Relaxed structures from a DFT study of gaseous Cl2; name: chlorine

They can include metastable forms and fragments. An ion may have rearranged or come apart. Learned potentials proposed many of the starting structures.

The neutral form of the molecule with SMILES ClCl (2 Cl atoms, singlet), relaxed in ωB97X-D3(BJ):
2
pbc="F F F"
Cl 0.989 -0.006 -0.066
Cl -0.989 0.006 0.066

The cation of the molecule with SMILES ClCl (2 Cl atoms, charge +1, doublet), relaxed in ωB97X-D3(BJ):
2
pbc="F F F"
Cl 0.934 -0.001 -0.096
Cl -0.934 0.001 0.096

The anion of the molecule with SMILES ClCl (2 Cl atoms, charge -1, doublet), relaxed in ωB97X-D3(BJ):
2
pbc="F F F"
Cl 1.291 -0.001 -0.133
Cl -1.291 0.001 0.133
